Relaxed structures: Fd-3m Ge(110) on Pmmn CrSBr(001)

3 cells of Ge(110) on 4 of CrSBr(001), with [1-1-2] along [100]; the film is strained by +1.8% and −3.1% in the plane and +0.5% along its normal. The learned potential PET-MAD placed the film on the substrate, for up to three pairs of terminations. DFT then relaxed up to 6 Å on each side of the interface, with the rest of the substrate held and the rest of the film rigid, and the same atoms of each slab alone.

The interface (Br24Cr24Ge66H6S24), relaxed in r2SCAN+rVV10:
144
Lattice="7.0506 0 0 0 9.4919 0 0 0 60.48" pbc="T T F"
Br 0 2.373 7.151
Br 3.525 2.373 7.151
Br 0 7.119 7.151
Br 3.525 7.119 7.151
Cr 1.763 2.373 8.928
Cr 5.288 2.373 8.928
Cr 1.763 7.119 8.928
Cr 5.288 7.119 8.928
S 1.763 0 9.332
S 5.288 0 9.332
S 1.763 4.746 9.332
S 5.288 4.746 9.332
S 0 2.373 10.54
S 3.525 2.373 10.54
S 0 7.119 10.54
S 3.525 7.119 10.54
Cr 0 0 10.945
Cr 3.525 0 10.945
Cr 0 4.746 10.945
Cr 3.525 4.746 10.945
Br 1.763 0 12.722
Br 5.288 0 12.722
Br 1.763 4.746 12.722
Br 5.288 4.746 12.722
Br 0 2.373 15.124
Br 3.525 2.373 15.124
Br 0 7.119 15.124
Br 3.525 7.119 15.124
Cr 1.763 2.373 16.902
Cr 5.288 2.373 16.902
Cr 1.763 7.119 16.902
Cr 5.288 7.119 16.902
S 1.763 0 17.306
S 5.288 0 17.306
S 1.763 4.746 17.306
S 5.288 4.746 17.306
S 0 2.373 18.514
S 3.525 2.373 18.514
S 0 7.119 18.514
S 3.525 7.119 18.514
Cr 0 0 18.918
Cr 3.525 0 18.918
Cr 0 4.746 18.918
Cr 3.525 4.746 18.918
Br 1.763 0 20.696
Br 5.288 0 20.696
Br 1.763 4.746 20.696
Br 5.288 4.746 20.696
Br 0 2.373 23.098
Br 3.525 2.373 23.098
Br 0 7.119 23.098
Br 3.525 7.119 23.098
Cr 1.763 2.372 24.874
Cr 5.288 2.372 24.875
Cr 1.762 7.12 24.875
Cr 5.288 7.12 24.874
S 5.289 0.001 25.29
S 1.761 4.746 25.278
S 5.289 4.746 25.278
S 1.762 9.491 25.29
S 0.002 2.373 26.491
S 3.523 2.373 26.489
S 3.527 7.119 26.489
S 7.048 7.119 26.491
Cr 0 0 26.898
Cr 3.525 0 26.896
Cr 0 4.746 26.886
Cr 3.526 4.746 26.881
Br 5.286 0.007 28.706
Br 5.28 4.719 28.678
Br 1.77 4.774 28.678
Br 1.763 9.486 28.708
Ge 0.815 3.063 31.548
Ge 6.067 6.558 31.542
Ge 3.12 3.671 32.264
Ge 3.765 5.946 32.262
Ge 0.881 0.764 32.392
Ge 5.997 8.857 32.391
Ge 7.014 3.567 33.901
Ge 6.913 6.053 33.898
Ge 4.65 2.844 33.994
Ge 2.229 6.774 33.989
Ge 4.597 0.434 34.055
Ge 2.281 9.185 34.055
Ge 1.08 0.458 36.044
Ge 1.075 2.875 35.995
Ge 3.436 3.603 36.01
Ge 3.443 6.021 36.009
Ge 5.805 6.748 35.994
Ge 5.799 9.165 36.044
Ge 4.61 0.441 38.029
Ge 4.619 2.854 38.029
Ge 6.961 3.605 38.029
Ge 6.969 6.018 38.029
Ge 2.26 6.769 38.029
Ge 2.268 9.182 38.029
Ge 1.085 0.441 40.04
Ge 1.093 2.854 40.04
Ge 3.435 3.605 40.04
Ge 3.443 6.018 40.04
Ge 5.785 6.769 40.04
Ge 5.794 9.182 40.04
Ge 4.61 0.441 42.051
Ge 4.619 2.854 42.051
Ge 6.961 3.605 42.051
Ge 6.969 6.018 42.051
Ge 2.26 6.769 42.051
Ge 2.268 9.182 42.051
Ge 1.085 0.441 44.061
Ge 1.093 2.854 44.062
Ge 3.435 3.605 44.061
Ge 3.443 6.018 44.062
Ge 5.785 6.769 44.061
Ge 5.794 9.182 44.062
Ge 4.61 0.441 46.072
Ge 4.619 2.854 46.072
Ge 6.961 3.605 46.072
Ge 6.969 6.018 46.072
Ge 2.26 6.769 46.072
Ge 2.268 9.182 46.072
Ge 1.085 0.44 48.081
Ge 1.093 2.855 48.082
Ge 3.435 3.604 48.081
Ge 3.443 6.019 48.082
Ge 5.785 6.768 48.081
Ge 5.793 9.182 48.082
Ge 4.61 0.442 50.09
Ge 4.617 2.857 50.091
Ge 6.96 3.606 50.09
Ge 6.967 6.021 50.091
Ge 2.259 6.77 50.09
Ge 2.267 9.185 50.091
Ge 1.067 0.443 52.074
Ge 1.112 2.849 52.069
Ge 3.417 3.607 52.074
Ge 3.462 6.012 52.069
Ge 5.767 6.771 52.074
Ge 5.813 9.176 52.069
H 5.091 0.251 53.305
H 4.135 3.038 53.311
H 0.391 3.415 53.305
H 6.485 6.201 53.311
H 2.741 6.579 53.305
H 1.784 9.365 53.311

The strained slab of Fd-3m Ge(110) alone (Ge66H6), relaxed in r2SCAN+rVV10:
72
Lattice="7.0506 0 0 0 9.4919 0 0 0 35.84" pbc="T T F"
Ge 0.96 3.137 7.135
Ge 3.311 6.301 7.135
Ge 5.661 9.465 7.135
Ge 0.808 0.836 7.905
Ge 3.159 4 7.905
Ge 5.509 7.164 7.906
Ge 4.618 0.409 9.415
Ge 6.968 3.573 9.415
Ge 2.268 6.738 9.416
Ge 4.622 2.847 9.464
Ge 6.972 6.011 9.465
Ge 2.272 9.175 9.465
Ge 1.078 0.448 11.484
Ge 1.078 2.865 11.458
Ge 3.428 3.612 11.483
Ge 3.428 6.029 11.458
Ge 5.778 6.776 11.484
Ge 5.778 9.193 11.458
Ge 4.609 0.444 13.481
Ge 4.617 2.856 13.482
Ge 6.96 3.607 13.481
Ge 6.968 6.02 13.482
Ge 2.259 6.771 13.481
Ge 2.267 9.184 13.482
Ge 1.084 0.444 15.492
Ge 1.092 2.856 15.492
Ge 3.434 3.607 15.492
Ge 3.442 6.02 15.492
Ge 5.784 6.771 15.492
Ge 5.793 9.184 15.492
Ge 4.609 0.444 17.503
Ge 4.617 2.856 17.503
Ge 6.96 3.607 17.503
Ge 6.968 6.02 17.503
Ge 2.259 6.771 17.503
Ge 2.267 9.184 17.503
Ge 1.084 0.444 19.513
Ge 1.092 2.856 19.514
Ge 3.434 3.607 19.513
Ge 3.442 6.02 19.514
Ge 5.784 6.771 19.513
Ge 5.793 9.184 19.514
Ge 4.609 0.444 21.524
Ge 4.617 2.856 21.525
Ge 6.96 3.607 21.524
Ge 6.968 6.02 21.525
Ge 2.259 6.771 21.524
Ge 2.267 9.184 21.525
Ge 1.083 0.443 23.533
Ge 1.092 2.857 23.535
Ge 3.434 3.607 23.533
Ge 3.442 6.021 23.535
Ge 5.784 6.771 23.533
Ge 5.792 9.185 23.535
Ge 4.609 0.445 25.542
Ge 4.616 2.86 25.543
Ge 6.959 3.609 25.542
Ge 6.966 6.024 25.543
Ge 2.258 6.773 25.542
Ge 2.266 9.188 25.543
Ge 1.066 0.446 27.526
Ge 1.111 2.851 27.521
Ge 3.416 3.61 27.526
Ge 3.461 6.015 27.521
Ge 5.766 6.774 27.526
Ge 5.812 9.179 27.521
H 5.09 0.254 28.758
H 4.133 3.04 28.763
H 0.39 3.418 28.758
H 6.484 6.204 28.763
H 2.74 6.582 28.758
H 1.783 9.368 28.763
